Relaxed structures from a DFT study of interstitial Zn in SiGe (F-43m); an ordered alloy

They can include metastable forms, forms that only their symmetry keeps from distorting, and reference structures, such as a clean host or a free molecule. Many lattices were held, and may come from another functional. Learned potentials proposed many of the starting structures, and made any amorphous part.

A supercell with the defect (108 Ge, 108 Si and 1 Zn atoms), relaxed in r2SCAN:
217
Lattice="-0.0001 0 -16.6403 16.6402 0 0.0001 0 -16.6402 0" pbc="T T T"
Ge 13.906 -13.906 -16.601
Ge 0.005 -11.094 -16.636
Ge 5.541 -11.092 -16.634
Ge 11.092 -11.092 -16.582
Ge 8.276 -8.277 -16.587
Ge 11.092 -5.541 -16.634
Ge 2.773 -2.774 -16.637
Ge 11.094 -0.005 -16.636
Si 1.387 -15.254 -15.254
Si 6.932 -15.254 -15.253
Si 1.388 -9.706 -15.251
Si 4.158 -6.932 -15.253
Si 15.254 -6.932 -15.253
Si 1.386 -4.16 -15.253
Si 6.931 -4.158 -15.253
Si 12.479 -4.158 -15.25
Si 4.159 -1.386 -15.253
Si 9.706 -1.388 -15.251
Si 15.253 -1.388 -15.254
Si 12.477 -15.267 -15.241
Si 4.158 -12.48 -15.25
Si 9.694 -12.487 -15.233
Si 15.266 -12.477 -15.24
Si 6.914 -9.706 -15.235
Si 12.488 -9.693 -15.233
Si 9.706 -6.914 -15.236
Ge 0.006 -13.867 -13.861
Ge 5.546 -13.868 -13.866
Ge 11.094 -13.871 -13.862
Ge 2.773 -11.095 -13.863
Ge 8.314 -11.093 -13.861
Ge 13.871 -11.094 -13.862
Ge 0.001 -8.32 -13.866
Ge 5.538 -8.318 -13.859
Ge 11.092 -8.314 -13.861
Ge 2.772 -5.546 -13.865
Ge 8.318 -5.539 -13.859
Ge 13.868 -5.546 -13.866
Ge 0.001 -2.774 -13.866
Ge 5.546 -2.773 -13.865
Ge 11.094 -2.773 -13.863
Ge 2.774 -0.001 -13.866
Ge 8.32 -0.001 -13.866
Ge 13.867 -0.006 -13.861
Si 4.16 -15.254 -12.481
Si 9.706 -15.256 -12.478
Si 15.254 -15.254 -12.48
Si 1.389 -12.48 -12.478
Si 6.928 -12.479 -12.478
Si 12.48 -12.48 -12.48
Si 4.156 -9.705 -12.477
Si 9.706 -9.706 -12.48
Si 15.256 -9.706 -12.479
Si 1.387 -6.933 -12.48
Si 6.932 -6.932 -12.479
Si 12.479 -6.928 -12.479
Si 4.16 -4.16 -12.48
Si 9.705 -4.156 -12.477
Si 15.254 -4.159 -12.481
Si 1.387 -1.387 -12.481
Si 6.933 -1.387 -12.48
Si 12.48 -1.389 -12.477
Ge 2.774 -13.87 -11.094
Ge 8.318 -13.868 -11.094
Ge 13.868 -13.868 -11.092
Ge 0.004 -11.095 -11.094
Ge 5.542 -11.094 -11.093
Ge 11.094 -11.094 -11.093
Ge 2.774 -8.321 -11.093
Ge 8.32 -8.32 -11.091
Ge 13.868 -8.318 -11.095
Ge 0.001 -5.546 -11.094
Ge 5.546 -5.547 -11.091
Ge 11.094 -5.543 -11.093
Ge 2.774 -2.774 -11.093
Ge 8.32 -2.775 -11.093
Ge 13.87 -2.773 -11.094
Ge 0.001 -0.001 -11.093
Ge 5.546 -0.002 -11.094
Ge 11.094 -0.004 -11.094
Si 1.387 -15.255 -9.708
Si 6.931 -15.254 -9.709
Si 12.48 -15.257 -9.709
Si 4.156 -12.48 -9.711
Si 9.705 -12.48 -9.708
Si 15.257 -12.48 -9.709
Si 1.39 -9.705 -9.711
Si 6.93 -9.707 -9.709
Si 12.48 -9.705 -9.708
Si 4.16 -6.933 -9.707
Si 9.707 -6.93 -9.709
Si 15.254 -6.931 -9.709
Si 1.387 -4.16 -9.707
Si 6.933 -4.16 -9.707
Si 12.48 -4.156 -9.711
Si 4.16 -1.387 -9.707
Si 9.705 -1.39 -9.711
Si 15.254 -1.386 -9.708
Ge 0.002 -13.868 -8.321
Ge 5.54 -13.867 -8.326
Ge 11.092 -13.873 -8.326
Ge 2.774 -11.094 -8.324
Ge 8.316 -11.095 -8.323
Ge 13.873 -11.092 -8.326
Ge 0.008 -8.318 -8.328
Ge 5.547 -8.321 -8.32
Ge 11.095 -8.316 -8.324
Ge 2.775 -5.547 -8.32
Ge 8.321 -5.547 -8.32
Ge 13.867 -5.54 -8.326
Ge 0.002 -2.773 -8.321
Ge 5.546 -2.776 -8.32
Ge 11.094 -2.774 -8.324
Ge 2.773 -0.002 -8.321
Ge 8.318 -0.008 -8.328
Ge 13.868 -0.001 -8.321
Si 9.706 -15.272 -6.953
Si 12.49 -12.49 -6.958
Si 9.697 -9.696 -6.952
Si 15.273 -9.707 -6.953
Si 4.158 -15.254 -6.935
Si 15.255 -15.254 -6.935
Si 1.389 -12.48 -6.939
Si 6.92 -12.48 -6.947
Si 4.158 -9.707 -6.937
Si 1.388 -6.932 -6.935
Si 6.932 -6.932 -6.934
Si 12.48 -6.92 -6.947
Si 4.16 -4.16 -6.934
Si 9.707 -4.158 -6.937
Si 15.254 -4.158 -6.936
Si 1.387 -1.387 -6.934
Si 6.932 -1.388 -6.935
Si 12.48 -1.388 -6.939
Ge 8.276 -13.921 -5.591
Ge 0.006 -11.093 -5.553
Ge 5.543 -11.095 -5.551
Ge 11.095 -11.095 -5.601
Ge 13.921 -8.277 -5.591
Ge 11.095 -5.544 -5.551
Ge 11.093 -0.006 -5.553
Ge 2.773 -13.868 -5.549
Ge 13.868 -13.867 -5.55
Ge 2.775 -8.32 -5.547
Ge 8.32 -8.32 -5.547
Ge 0.008 -5.539 -5.549
Ge 5.547 -5.547 -5.546
Ge 2.774 -2.775 -5.546
Ge 8.32 -2.776 -5.547
Ge 13.868 -2.772 -5.549
Ge 0.002 -0.002 -5.547
Ge 5.539 -0.008 -5.549
Si 1.389 -15.257 -4.161
Si 6.914 -15.272 -4.161
Si 12.488 -15.274 -4.174
Si 4.159 -12.48 -4.161
Si 9.666 -12.521 -4.202
Si 15.275 -12.488 -4.174
Si 1.387 -9.706 -4.161
Si 6.915 -9.697 -4.17
Si 12.521 -9.666 -4.202
Si 4.158 -6.93 -4.16
Si 9.697 -6.915 -4.17
Si 15.271 -6.915 -4.161
Si 1.39 -4.156 -4.162
Si 6.93 -4.158 -4.16
Si 12.48 -4.159 -4.162
Si 4.156 -1.39 -4.162
Si 9.706 -1.387 -4.161
Si 15.256 -1.389 -4.161
Ge 0.005 -13.871 -2.773
Ge 5.541 -13.873 -2.775
Ge 11.092 -13.925 -2.775
Ge 2.774 -11.094 -2.773
Ge 8.267 -11.096 -2.771
Zn 11.089 -11.089 -2.778
Ge 13.925 -11.092 -2.775
Ge 0.006 -8.314 -2.775
Ge 5.543 -8.316 -2.772
Ge 11.096 -8.267 -2.771
Ge 2.774 -5.543 -2.772
Ge 8.316 -5.544 -2.772
Ge 13.873 -5.541 -2.775
Ge 0.004 -2.774 -2.772
Ge 5.543 -2.774 -2.772
Ge 11.094 -2.774 -2.773
Ge 2.773 -0.004 -2.772
Ge 8.314 -0.006 -2.774
Ge 13.871 -0.005 -2.773
Si 4.158 -15.257 -1.387
Si 9.694 -15.274 -1.379
Si 15.266 -15.266 -1.39
Si 1.387 -12.48 -1.387
Si 6.909 -12.49 -1.377
Si 12.516 -12.516 -1.351
Si 4.159 -9.706 -1.386
Si 15.274 -9.694 -1.379
Si 1.388 -6.929 -1.387
Si 6.92 -6.92 -1.387
Si 12.49 -6.91 -1.377
Si 4.156 -4.156 -1.387
Si 9.705 -4.159 -1.386
Si 15.257 -4.158 -1.387
Si 1.389 -1.389 -1.387
Si 6.928 -1.388 -1.387
Si 12.48 -1.387 -1.387
Si 9.666 -9.666 -1.346
Ge 2.775 -13.868 0.002
Ge 8.318 -13.867 0
Ge 2.772 -8.318 0.001
Ge 13.867 -8.318 0
Ge 0 -5.547 0.001
Ge 5.54 -5.541 0
Ge 8.318 -2.772 0.001
Ge 13.868 -2.776 0.001
Ge 0.006 -0.006 0
Ge 5.547 -0.001 0.001
